Relaxed point defects in TiTeFe (F-43m)

Each is one defect in a periodic cell, named by the atoms that it adds and removes. Nearby atoms may have rearranged, and its site needn't be the most stable one. Unless it was free, the lattice is the bulk crystal's, which may come from another functional.

One interstitial O atom (Fe16OTe16Ti16), relaxed in r2SCAN with the lattice free:
49
Lattice="-5.8341 5.8233 5.8235 -5.8337 -5.9455 5.9456 5.8341 5.8235 5.8232" pbc="T T T"
Ti -2.894 0.046 2.923
Ti 0.023 2.885 2.906
Fe 1.465 4.346 4.348
Fe -1.458 1.403 4.395
Fe -4.352 4.325 4.394
Te -5.803 2.857 5.849
Te 0.031 2.856 5.85
Ti 0.011 5.81 5.812
Te -5.822 -3.027 5.912
Ti -5.81 -0.087 5.878
Te -2.883 -0.13 5.88
Ti -2.894 2.759 5.867
Te -2.877 5.584 6.037
Fe 4.429 4.397 7.225
Fe -4.369 1.355 7.339
Fe -4.352 7.228 7.297
Fe 1.465 7.274 7.275
Fe -7.256 -1.585 7.354
Fe -1.405 4.232 7.389
Te 2.957 3.045 8.577
Ti 0.023 8.716 8.736
Te -5.829 -0.123 8.815
Ti -2.901 -0.125 8.813
Ti -5.823 2.819 8.802
Te -2.893 2.799 8.823
Ti 0.046 2.816 8.806
Te -5.803 5.773 8.764
Te 0.031 5.772 8.765
Te -8.717 -3.01 8.856
Ti -8.827 -0.022 8.916
Ti -2.894 5.754 8.862
Fe 1.482 4.304 10.22
Fe -1.458 7.226 10.219
O -9.13 1.341 10.28
Fe -7.245 1.341 10.28
Fe -1.438 1.342 10.28
Fe -4.369 4.283 10.266
Ti -8.827 2.705 11.644
Ti -2.894 8.698 11.575
Te -2.893 -0.115 11.737
Te -5.829 2.806 11.744
Ti -2.901 2.808 11.746
Ti -5.81 5.744 11.708
Ti -11.622 -0.132 11.754
Te -2.883 5.741 11.752
Fe -4.352 7.224 13.141
Fe -7.256 4.268 13.206
Te -8.717 2.766 14.631
Te -5.822 5.71 14.648
